Relaxed structures from a DFT study of Ge on W's site at the 1/2⟨111⟩ edge dislocation in W (Im-3m)

They can include metastable forms and reference structures, such as a clean host or a free molecule. Learned potentials proposed many of the starting structures, and made any amorphous part.

The defect in the dipole's cell (GeW608), relaxed in PBEsol with the first 429 atoms held:
609
Lattice="39.8148 0 0 0.4843 31.2347 -2.5757 0 0 7.7272" pbc="T T T"
W 0.711 15.689 -1.291
W 3.355 15.82 -1.294
W 16.659 15.759 -1.286
W 6.01 15.929 -1.294
W 14.012 15.882 -1.284
W 8.679 15.984 -1.291
W 11.351 15.967 -1.287
W 27.293 19.743 -1.307
W 29.903 19.706 -1.28
W 32.508 19.807 -1.268
W 24.691 19.888 -1.308
W 22.074 20.048 -1.298
W 35.114 19.969 -1.275
W 37.748 20.111 -1.284
W 0.592 20.234 -1.29
W 19.429 20.182 -1.291
W 3.272 20.339 -1.292
W 16.762 20.297 -1.286
W 5.967 20.417 -1.292
W 11.377 20.444 -1.288
W 14.076 20.389 -1.286
W 8.672 20.455 -1.29
W 28.317 24.322 -1.302
W 25.301 24.433 -1.316
W 34.634 24.493 -1.264
W 22.467 24.559 -1.307
W 37.432 24.606 -1.277
W 0.388 24.712 -1.285
W 19.688 24.675 -1.297
W 3.152 24.807 -1.289
W 16.925 24.777 -1.291
W 5.909 24.88 -1.291
W 8.663 24.918 -1.29
W 11.415 24.911 -1.289
W 14.168 24.861 -1.289
W 28.538 28.661 -1.29
W 31.413 28.692 -1.287
W 25.661 28.755 -1.287
W 34.294 28.822 -1.287
W 22.781 28.905 -1.29
W 19.92 29.047 -1.291
W 37.164 28.962 -1.287
W 40.011 29.091 -1.287
W 3.028 29.21 -1.289
W 17.08 29.177 -1.29
W 5.849 29.31 -1.29
W 14.257 29.289 -1.29
W 8.653 29.368 -1.291
W 11.45 29.361 -1.29
W 31.744 24.36 -1.244
W 5.374 9.097 -0.057
W 7.901 9.272 -0.063
W 26.541 22.045 -0.076
W 0.574 0.068 -0.001
W 17.627 0.074 -0.002
W 3.426 0.197 -0.001
W 14.772 0.211 -0.003
W 6.273 0.311 -0.003
W 11.928 0.324 0
W 9.102 0.365 -0.002
W 37.372 4.295 -0.003
W 0.37 4.408 -0.006
W 3.21 4.536 -0.01
W 14.991 4.553 0.006
W 6.105 4.687 -0.01
W 12.079 4.715 -0.001
W 9.093 4.819 0
W 37.193 8.722 -0.002
W 39.901 8.827 -0.008
W 2.76 8.949 -0.023
W 10.375 9.293 0.041
W 37.052 13.234 0.002
W 39.701 13.363 0
W 2.523 13.502 -0.004
W 5.157 13.643 -0.005
W 7.801 13.742 -0.004
W 13.098 13.666 0.002
W 10.452 13.753 0
W 34.318 17.644 0.003
W 36.952 17.787 0.001
W 18.472 17.949 0.001
W 39.592 17.923 -0.003
W 2.43 18.047 -0.005
W 5.097 18.148 -0.005
W 15.82 18.071 0.002
W 7.779 18.21 -0.003
W 10.468 18.217 0
W 13.151 18.166 0.002
W 29.042 21.943 -0.008
W 23.981 22.227 -0.038
W 34.084 22.199 0.041
W 36.724 22.337 0.015
W 21.334 22.366 -0.014
W 18.644 22.481 -0.005
W 39.41 22.452 0.003
W 2.308 22.552 -0.002
W 5.031 22.632 -0.004
W 15.933 22.578 -0.001
W 7.758 22.681 -0.003
W 10.486 22.687 -0.001
W 13.212 22.651 0
W 27.516 26.477 0.012
W 30.499 26.459 -0.01
W 24.566 26.638 -0.007
W 33.462 26.607 0.008
W 21.699 26.785 -0.009
W 36.336 26.751 0.008
W 18.875 26.91 -0.005
W 39.164 26.873 0.003
W 2.158 26.983 0
W 16.072 27.02 -0.002
W 4.952 27.076 -0.002
W 7.733 27.134 -0.003
W 10.508 27.145 -0.002
W 13.285 27.104 -0.001
W 33.269 30.965 0
W 36.119 31.087 -0.002
W 38.972 31.217 -0.001
W 12.895 9.13 0.063
W 31.534 22.019 0.076
W 7.845 6.914 1.249
W 36.509 2.071 1.286
W 39.346 2.193 1.285
W 2.385 2.325 1.284
W 13.895 2.44 1.286
W 5.261 2.468 1.286
W 8.141 2.579 1.282
W 11.014 2.568 1.288
W 36.365 6.465 1.286
W 39.13 6.564 1.281
W 2.091 6.674 1.271
W 4.908 6.789 1.259
W 14.248 6.765 1.31
W 11.331 6.902 1.325
W 36.219 10.936 1.29
W 38.894 11.047 1.287
W 1.731 11.175 1.279
W 4.355 11.326 1.27
W 14.775 11.3 1.302
W 6.958 11.479 1.267
W 9.565 11.543 1.288
W 12.173 11.461 1.306
W 36.124 15.464 1.291
W 38.766 15.598 1.287
W 1.592 15.734 1.284
W 14.896 15.844 1.292
W 4.239 15.86 1.281
W 12.24 15.945 1.29
W 6.899 15.955 1.283
W 9.57 15.986 1.287
W 28.16 19.714 1.275
W 30.771 19.728 1.302
W 25.556 19.831 1.266
W 33.374 19.86 1.307
W 22.949 19.998 1.275
W 35.988 20.02 1.298
W 20.313 20.139 1.283
W 38.631 20.154 1.289
W 1.483 20.271 1.284
W 17.653 20.261 1.288
W 4.169 20.369 1.283
W 6.868 20.435 1.285
W 12.278 20.431 1.289
W 14.973 20.361 1.29
W 9.574 20.457 1.287
W 29.625 24.324 1.299
W 26.275 24.381 1.25
W 32.724 24.407 1.321
W 23.402 24.52 1.266
W 35.573 24.531 1.308
W 20.612 24.637 1.277
W 38.357 24.643 1.295
W 1.309 24.746 1.289
W 17.845 24.745 1.283
W 4.072 24.835 1.286
W 15.086 24.836 1.286
W 6.828 24.898 1.285
W 9.58 24.921 1.286
W 12.332 24.899 1.287
W 26.622 28.713 1.289
W 29.496 28.659 1.29
W 32.372 28.73 1.287
W 23.739 28.855 1.287
W 35.253 28.87 1.289
W 20.871 29.001 1.285
W 38.115 29.006 1.289
W 1.141 29.131 1.288
W 18.025 29.135 1.285
W 3.97 29.246 1.286
W 6.786 29.336 1.285
W 12.383 29.343 1.285
W 15.196 29.255 1.286
W 9.586 29.374 1.285
W 3.644 8.994 2.544
W 6.228 9.16 2.504
W 8.746 9.3 2.54
W 27.375 21.99 2.507
W 24.843 22.174 2.525
W 18.579 0.028 2.575
W 1.525 0.112 2.575
W 4.377 0.238 2.574
W 15.724 0.166 2.573
W 7.218 0.338 2.571
W 12.874 0.291 2.574
W 10.042 0.362 2.574
W 35.505 4.226 2.575
W 38.308 4.331 2.572
W 1.313 4.449 2.568
W 4.167 4.583 2.566
W 7.089 4.737 2.574
W 13.058 4.661 2.581
W 10.076 4.81 2.566
W 38.098 8.755 2.572
W 0.982 8.865 2.564
W 13.754 9.07 2.625
W 11.222 9.255 2.642
W 37.936 13.276 2.577
W 0.766 13.408 2.574
W 3.401 13.55 2.571
W 13.976 13.623 2.578
W 6.037 13.683 2.571
W 11.336 13.732 2.577
W 8.685 13.758 2.573
W 32.56 17.559 2.578
W 35.196 17.692 2.578
W 37.831 17.834 2.575
W 19.353 17.905 2.576
W 0.66 17.966 2.572
W 16.705 18.033 2.577
W 3.317 18.084 2.57
W 14.043 18.138 2.578
W 5.99 18.174 2.571
W 8.675 18.219 2.573
W 11.364 18.205 2.576
W 29.852 21.943 2.608
W 32.369 22.081 2.645
W 34.953 22.248 2.605
W 22.222 22.323 2.556
W 19.544 22.444 2.569
W 37.614 22.377 2.585
W 0.498 22.487 2.577
W 16.838 22.548 2.574
W 3.215 22.581 2.572
W 14.12 22.63 2.576
W 5.939 22.653 2.572
W 8.667 22.688 2.573
W 11.395 22.68 2.575
W 28.518 26.434 2.583
W 31.505 26.505 2.575
W 25.536 26.583 2.568
W 22.649 26.739 2.566
W 34.427 26.659 2.583
W 37.282 26.793 2.581
W 19.814 26.871 2.57
W 40.102 26.911 2.577
W 3.09 27.016 2.574
W 17.005 26.986 2.572
W 5.88 27.1 2.573
W 8.658 27.144 2.573
W 11.433 27.137 2.574
W 14.212 27.08 2.574
W 34.218 31.004 2.575
W 37.07 31.13 2.574
W 3.022 6.712 3.841
W 5.87 6.835 3.829
W 5.223 11.382 3.842
W 7.826 11.514 3.846
W 26.424 19.783 3.842
W 23.821 19.945 3.847
W 27.263 24.342 3.824
W 24.346 24.479 3.839
W 21.538 24.598 3.849
W 34.625 1.996 3.863
W 37.454 2.111 3.861
W 0.48 2.236 3.86
W 3.342 2.372 3.86
W 14.856 2.39 3.862
W 6.223 2.512 3.862
W 11.973 2.532 3.86
W 9.099 2.584 3.859
W 37.286 6.497 3.86
W 0.238 6.599 3.854
W 8.96 6.919 3.85
W 12.319 6.864 3.899
W 37.113 10.971 3.865
W 39.78 11.088 3.86
W 2.609 11.222 3.852
W 13.041 11.413 3.883
W 10.437 11.53 3.874
W 34.358 15.382 3.868
W 37.005 15.508 3.865
W 39.646 15.643 3.862
W 2.473 15.778 3.858
W 15.778 15.802 3.867
W 5.124 15.897 3.857
W 13.127 15.916 3.867
W 7.788 15.974 3.86
W 10.46 15.981 3.864
W 29.031 19.7 3.86
W 31.639 19.763 3.882
W 34.242 19.916 3.879
W 21.195 20.095 3.856
W 36.866 20.067 3.87
W 18.542 20.222 3.863
W 39.518 20.195 3.863
W 2.377 20.306 3.859
W 15.868 20.331 3.865
W 5.068 20.395 3.859
W 7.77 20.447 3.861
W 13.178 20.412 3.865
W 10.476 20.453 3.863
W 30.748 24.329 3.899
W 33.686 24.453 3.89
W 36.505 24.568 3.879
W 18.767 24.71 3.857
W 39.28 24.678 3.868
W 2.231 24.778 3.863
W 16.005 24.808 3.861
W 4.99 24.859 3.861
W 7.746 24.911 3.861
W 10.498 24.919 3.862
W 13.25 24.882 3.862
W 27.58 28.676 3.862
W 30.454 28.664 3.868
W 24.7 28.804 3.863
W 33.333 28.774 3.864
W 36.209 28.917 3.865
W 21.824 28.954 3.861
W 39.063 29.049 3.864
W 18.971 29.092 3.86
W 2.086 29.171 3.863
W 16.137 29.217 3.861
W 4.91 29.28 3.861
W 13.319 29.319 3.861
W 7.72 29.356 3.861
W 10.518 29.371 3.861
W 16.676 0.12 5.149
W 5.325 0.277 5.149
W 13.822 0.253 5.149
W 8.161 0.356 5.148
W 36.438 4.259 5.149
W 39.246 4.369 5.146
W 2.259 4.491 5.142
W 5.133 4.634 5.141
W 11.078 4.768 5.137
W 39.001 8.79 5.146
W 1.873 8.905 5.135
W 4.513 9.043 5.108
W 7.064 9.223 5.073
W 1.645 13.455 5.149
W 4.278 13.598 5.146
W 6.918 13.717 5.147
W 38.711 17.879 5.149
W 1.544 18.008 5.147
W 4.206 18.118 5.146
W 6.884 18.195 5.147
W 28.222 21.951 5.107
W 25.703 22.115 5.086
W 23.107 22.277 5.124
W 20.442 22.406 5.141
W 17.742 22.515 5.148
W 4.122 22.608 5.147
W 6.848 22.669 5.148
W 29.501 26.424 5.149
W 23.604 26.691 5.143
W 20.755 26.829 5.144
W 17.939 26.949 5.147
W 6.806 27.119 5.148
W 9.583 27.148 5.149
W 15.141 27.052 5.149
W 39.438 0.025 5.15
W 2.475 0.155 5.151
W 10.984 0.347 5.151
W 14.028 4.606 5.156
W 8.095 4.783 5.159
W 12.057 9.2 5.225
W 9.556 9.3 5.156
W 36.167 13.195 5.154
W 38.819 13.319 5.152
W 14.854 13.577 5.154
W 12.218 13.703 5.154
W 9.568 13.762 5.15
W 33.439 17.599 5.154
W 36.074 17.739 5.153
W 17.589 17.992 5.153
W 14.932 18.106 5.154
W 9.572 18.221 5.15
W 12.259 18.189 5.153
W 30.696 21.97 5.212
W 33.223 22.145 5.207
W 35.836 22.293 5.172
W 38.511 22.415 5.157
W 1.403 22.52 5.151
W 15.027 22.606 5.151
W 9.577 22.69 5.15
W 12.304 22.668 5.151
W 26.515 26.529 5.15
W 32.489 26.555 5.159
W 35.384 26.706 5.16
W 38.225 26.834 5.155
W 1.223 26.947 5.152
W 4.022 27.047 5.15
W 12.358 27.123 5.15
W 32.322 30.931 5.152
W 35.168 31.045 5.15
W 38.021 31.173 5.15
W 35.567 2.032 6.438
W 38.399 2.151 6.436
W 1.431 2.28 6.436
W 15.814 2.339 6.439
W 4.301 2.42 6.437
W 12.933 2.49 6.436
W 7.182 2.55 6.436
W 10.057 2.582 6.439
W 38.208 6.53 6.435
W 1.163 6.636 6.426
W 3.961 6.749 6.413
W 6.849 6.882 6.393
W 38.005 11.008 6.439
W 0.849 11.131 6.433
W 3.483 11.273 6.424
W 6.089 11.435 6.417
W 8.694 11.537 6.429
W 35.241 15.422 6.443
W 37.886 15.553 6.44
W 13.293 6.811 6.466
W 10.273 6.922 6.451
W 13.906 11.357 6.457
W 11.304 11.501 6.455
W 19.298 15.622 -1.288
W 26.24 4.119 0.004
W 29.004 4.102 -0.001
W 31.788 4.123 0.001
W 23.458 4.196 0
W 34.572 4.195 -0.001
W 20.661 4.297 0.002
W 17.842 4.416 0.005
W 23.579 8.639 -0.011
W 26.3 8.575 0.012
W 29.012 8.553 0.008
W 31.744 8.574 0.001
W 34.472 8.634 0.003
W 20.855 8.729 0.005
W 18.157 8.838 0.005
W 15.489 8.968 0.027
W 29.016 13.015 -0.002
W 31.71 13.047 0.002
W 23.666 13.133 -0.007
W 26.34 13.056 -0.001
W 34.389 13.123 0.002
W 21.009 13.25 -0.003
W 18.365 13.383 -0.001
W 15.731 13.528 0.002
W 26.378 17.541 -0.005
W 29.028 17.48 -0.001
W 31.679 17.525 0.002
W 23.743 17.666 -0.004
W 21.11 17.814 -0.002
W 27.611 30.897 -0.002
W 30.436 30.885 0.001
W 24.773 30.991 0.002
W 21.92 31.125 0
W 25.276 1.929 1.289
W 28.079 1.871 1.287
W 30.874 1.888 1.287
W 22.457 2.026 1.291
W 33.685 1.962 1.288
W 19.625 2.154 1.29
W 16.771 2.29 1.288
W 28.102 6.323 1.288
W 30.849 6.333 1.289
W 22.589 6.435 1.291
W 25.347 6.363 1.289
W 33.604 6.384 1.289
W 19.831 6.534 1.292
W 17.06 6.646 1.301
W 25.418 10.831 1.284
W 28.122 10.791 1.285
W 30.824 10.795 1.289
W 33.527 10.847 1.29
W 22.725 10.916 1.285
W 20.054 11.021 1.286
W 17.402 11.149 1.293
W 25.47 15.323 1.282
W 28.137 15.263 1.284
W 30.807 15.268 1.288
W 33.473 15.345 1.292
W 22.817 15.443 1.284
W 20.178 15.575 1.287
W 17.539 15.713 1.29
W 27.16 4.111 2.578
W 29.935 4.101 2.577
W 32.714 4.143 2.576
W 24.382 4.162 2.573
W 21.601 4.266 2.579
W 18.783 4.374 2.579
W 15.947 4.506 2.583
W 24.469 8.615 2.562
W 27.191 8.563 2.584
W 29.928 8.555 2.573
W 32.653 8.59 2.581
W 21.766 8.697 2.568
W 35.381 8.661 2.576
W 19.055 8.8 2.581
W 16.376 8.921 2.593
W 27.23 13.034 2.574
W 29.918 13.022 2.576
W 24.551 13.107 2.568
W 32.605 13.067 2.578
W 21.897 13.204 2.573
W 35.279 13.158 2.579
W 19.245 13.339 2.574
W 16.609 13.479 2.577
W 27.261 17.51 2.571
W 29.913 17.485 2.576
W 24.621 17.621 2.572
W 21.989 17.764 2.573
W 28.553 30.881 2.576
W 31.376 30.905 2.579
W 25.721 30.953 2.576
W 22.871 31.078 2.578
W 20.017 31.217 2.575
W 26.212 1.903 3.864
W 29.007 1.872 3.863
W 31.809 1.907 3.863
W 23.4 1.989 3.865
W 20.57 2.111 3.866
W 17.725 2.244 3.865
W 26.272 6.327 3.854
W 29.014 6.325 3.863
W 31.765 6.347 3.866
W 23.522 6.419 3.871
W 34.524 6.407 3.864
W 20.749 6.497 3.864
W 17.988 6.609 3.874
W 15.193 6.724 3.884
W 26.322 10.829 3.85
W 29.019 10.784 3.862
W 31.724 10.806 3.866
W 23.63 10.875 3.864
W 34.426 10.874 3.866
W 20.942 10.986 3.859
W 18.285 11.102 3.868
W 15.648 11.247 3.875
W 26.356 15.296 3.858
W 29.024 15.254 3.86
W 31.697 15.287 3.865
W 23.7 15.4 3.858
W 21.057 15.53 3.862
W 18.419 15.667 3.865
W 22.645 8.668 5.147
W 25.444 13.078 5.147
W 22.774 13.177 5.146
W 20.125 13.294 5.149
W 28.144 17.49 5.148
W 25.499 17.577 5.147
W 22.866 17.716 5.148
W 26.666 30.919 5.15
W 25.312 4.139 5.152
W 28.09 4.095 5.154
W 30.861 4.11 5.152
W 22.523 4.223 5.151
W 33.643 4.167 5.152
W 19.723 4.335 5.155
W 16.897 4.46 5.159
Ge 25.386 8.589 5.152
W 28.129 8.556 5.154
W 30.832 8.562 5.155
W 33.567 8.61 5.153
W 36.286 8.691 5.152
W 19.958 8.762 5.152
W 17.261 8.878 5.164
W 14.618 9.017 5.187
W 28.128 13.029 5.151
W 30.815 13.031 5.152
W 33.498 13.093 5.154
W 17.486 13.43 5.151
W 30.795 17.499 5.153
W 20.233 17.858 5.151
W 29.493 30.878 5.152
W 23.823 31.034 5.153
W 20.967 31.169 5.152
W 27.145 1.882 6.44
W 29.943 1.876 6.439
W 32.746 1.933 6.439
W 24.339 1.958 6.441
W 21.518 2.07 6.442
W 18.676 2.198 6.442
W 27.174 6.34 6.435
W 29.935 6.322 6.443
W 32.684 6.364 6.439
W 35.444 6.434 6.439
W 21.675 6.47 6.442
W 18.911 6.571 6.446
W 27.208 10.788 6.431
W 29.924 10.791 6.442
W 32.626 10.822 6.44
W 21.836 10.945 6.437
W 24.513 10.873 6.446
W 35.324 10.904 6.442
W 19.169 11.06 6.439
W 16.523 11.196 6.448
W 27.245 15.276 6.435
W 29.917 15.257 6.438
W 32.585 15.313 6.442
W 24.584 15.36 6.434
W 21.939 15.482 6.437
W 24.423 6.367 6.451
W 16.128 6.685 6.456

The defect in the perfect supercell (GeW215), relaxed in PBEsol with the first 40 atoms held:
216
Lattice="21.8559 0 0 10.9279 20.0759 3.8636 0 0 7.7272" pbc="T T T"
W 13.66 0 0
W 14.571 0 2.576
W 14.571 8.923 2.576
W 9.107 13.384 2.576
W 11.839 13.384 2.576
W 14.571 13.384 2.576
W 17.303 13.384 2.576
W 13.66 2.231 3.864
W 13.66 6.692 3.864
W 13.66 11.153 3.864
W 21.856 15.615 3.864
W 24.588 15.615 3.864
W 27.32 15.615 3.864
W 12.749 0 5.152
W 12.749 8.923 5.152
W 10.017 13.384 5.152
W 12.749 13.384 5.152
W 15.481 13.384 5.152
W 18.213 13.384 5.152
W 23.677 17.845 5.152
W 26.409 17.845 5.152
W 11.839 11.153 6.439
W 14.571 11.153 6.439
W 20.035 15.615 6.439
W 22.767 15.615 6.439
W 25.499 15.615 6.439
W 28.231 15.615 6.439
W 13.66 8.923 7.727
W 10.928 13.384 7.727
W 13.66 13.384 7.727
W 16.392 13.384 7.727
W 24.588 17.845 7.727
W 12.749 11.153 9.015
W 15.481 11.153 9.015
W 20.945 15.615 9.015
W 23.677 15.615 9.015
W 26.409 15.615 9.015
W 29.141 15.615 9.015
W 22.767 17.845 10.303
W 25.499 17.845 10.303
W 2.733 -0.001 0.002
W 8.195 0.002 0
W 10.928 0 0.001
W 16.393 0.001 0.001
W 19.126 0.003 0.001
W 1.816 2.21 1.303
W 4.545 2.239 1.287
W 7.288 2.227 1.293
W 10.015 2.232 1.287
W 12.75 2.23 1.289
W 15.482 2.231 1.288
W 18.217 2.233 1.288
W 20.95 2.235 1.29
W 7.288 6.693 1.291
W 10.016 6.689 1.287
W 12.75 6.692 1.289
W 15.481 6.692 1.288
W 18.216 6.691 1.287
W 20.949 6.689 1.288
W 23.672 6.707 1.296
W 0.914 0.004 2.576
W 3.647 -0.002 2.583
W 6.368 0.007 2.577
W 9.106 0 2.577
W 11.838 0.001 2.576
W 17.304 0.001 2.577
W 20.038 0.003 2.576
W 3.653 4.46 2.591
W 6.368 4.461 2.584
W 9.105 4.461 2.577
W 11.839 4.461 2.577
W 14.571 4.462 2.577
W 17.305 4.461 2.572
W 20.035 4.462 2.58
W 22.776 4.461 2.568
W 6.368 8.915 2.575
W 9.105 8.922 2.576
W 11.838 8.922 2.576
W 17.304 8.922 2.576
W 20.037 8.921 2.574
W 22.769 8.918 2.571
W 25.501 8.924 2.578
W 22.767 13.383 2.576
W 28.231 13.383 2.575
W 2.733 2.233 3.867
W 5.468 2.229 3.865
W 8.195 2.232 3.866
W 10.928 2.232 3.865
W 16.393 2.232 3.864
W 19.126 2.233 3.864
W 21.853 2.228 3.868
W 5.468 6.695 3.861
W 8.195 6.69 3.864
W 10.927 6.691 3.864
W 16.393 6.691 3.863
W 19.126 6.691 3.862
W 21.853 6.694 3.863
W 24.589 6.69 3.862
W 24.587 11.149 3.862
W 8.195 11.152 3.863
W 10.928 11.152 3.864
W 16.392 11.153 3.864
W 19.125 11.153 3.864
W 21.855 11.156 3.865
W 27.32 11.155 3.861
W 10.929 15.615 3.865
W 13.66 15.615 3.864
W 16.392 15.615 3.864
W 19.123 15.615 3.865
W 30.053 15.615 3.864
W 10.926 20.074 3.863
W 16.394 20.074 3.868
W 7.287 4.46 5.149
W 20.954 4.462 5.145
W 23.669 4.462 5.137
W 23.674 8.925 5.146
W 26.409 13.384 5.15
W 1.82 -0.001 5.15
W 4.552 0.004 5.157
W 7.284 0.002 5.154
W 10.017 0.001 5.152
W 15.482 0.001 5.152
W 18.215 0.001 5.152
W 20.953 0.007 5.154
W 4.545 4.463 5.162
W 10.016 4.462 5.156
W 12.75 4.461 5.151
W 15.482 4.462 5.151
W 18.217 4.462 5.151
W 7.283 8.92 5.152
W 10.016 8.921 5.151
W 15.482 8.922 5.152
W 18.215 8.923 5.15
W 20.953 8.916 5.151
W 26.407 8.919 5.153
W 7.286 13.384 5.151
W 20.945 13.383 5.151
W 23.679 13.385 5.152
W 10.019 17.847 5.155
W 12.75 17.848 5.154
W 15.482 17.845 5.152
W 18.214 17.847 5.152
W 20.945 17.846 5.152
W 29.142 17.846 5.153
W 3.65 2.216 6.432
W 6.373 2.234 6.44
W 9.105 2.232 6.441
W 11.839 2.231 6.44
W 14.57 2.231 6.439
W 17.305 2.234 6.441
W 20.033 2.23 6.437
W 22.777 2.24 6.447
W 6.371 6.688 6.439
W 9.104 6.69 6.44
W 11.839 6.691 6.44
W 14.571 6.693 6.439
W 17.306 6.69 6.441
W 20.033 6.696 6.435
W 22.777 6.684 6.442
W 25.506 6.713 6.425
W 6.373 11.152 6.437
W 9.107 11.153 6.439
W 17.303 11.153 6.439
W 20.034 11.152 6.44
W 22.767 11.153 6.439
W 25.498 11.15 6.438
W 9.106 15.615 6.44
W 11.839 15.615 6.441
W 14.569 15.614 6.439
W 17.303 15.616 6.44
Ge 2.733 4.462 7.728
W 5.488 4.459 7.733
W 8.191 4.461 7.731
W 10.931 4.461 7.728
W 13.661 4.462 7.728
W 16.39 4.462 7.728
W 19.131 4.462 7.725
W 21.834 4.464 7.723
W 5.467 8.925 7.729
W 8.194 8.92 7.727
W 10.927 8.922 7.727
W 16.393 8.922 7.727
W 19.126 8.921 7.727
W 21.855 8.925 7.724
W 24.588 8.923 7.726
W 8.196 13.384 7.728
W 19.125 13.384 7.726
W 21.856 13.384 7.727
W 24.588 13.384 7.727
W 27.319 13.384 7.726
W 10.928 17.844 7.73
W 16.394 17.843 7.726
W 19.123 17.846 7.728
W 21.857 17.846 7.728
W 27.32 17.846 7.727
W 30.053 17.847 7.729
W 13.661 17.85 7.729
W 4.544 6.683 9.009
W 7.286 11.152 9.014
W 10.017 11.152 9.015
W 18.213 11.153 9.015
W 20.947 11.151 9.015
W 23.678 11.151 9.014
W 26.409 11.153 9.014
W 10.017 15.616 9.016
W 12.75 15.614 9.017
W 15.482 15.615 9.015
W 18.213 15.614 9.016
W 20.035 13.385 10.302
W 25.498 13.385 10.302
W 11.839 17.846 10.305
W 14.571 17.848 10.304
W 17.301 17.848 10.303
W 20.035 17.846 10.303
W 28.231 17.847 10.303
W 30.963 17.846 10.305
